Relaxed crystal structures

ZrPd3 (R-3m), relaxed in r2SCAN:
{"group": "R-3m", "cell": {"a": 5.638, "c": 20.931}, "sites": [["Zr", "3a", 0, 0, 0], ["Zr", "6c", 0, 0, 0.2192], ["Pd", "9e", 0.5, 0, 0], ["Pd", "18h", 0.4972, 0.5028, 0.2228]]}

ZrB3 (R-3m), relaxed in r2SCAN:
{"group": "R-3m", "cell": {"a": 5.335, "c": 10.784}, "sites": [["Zr", "6c", 0, 0, 0.1623], ["B", "18f", 0.3364, 0, 0]]}
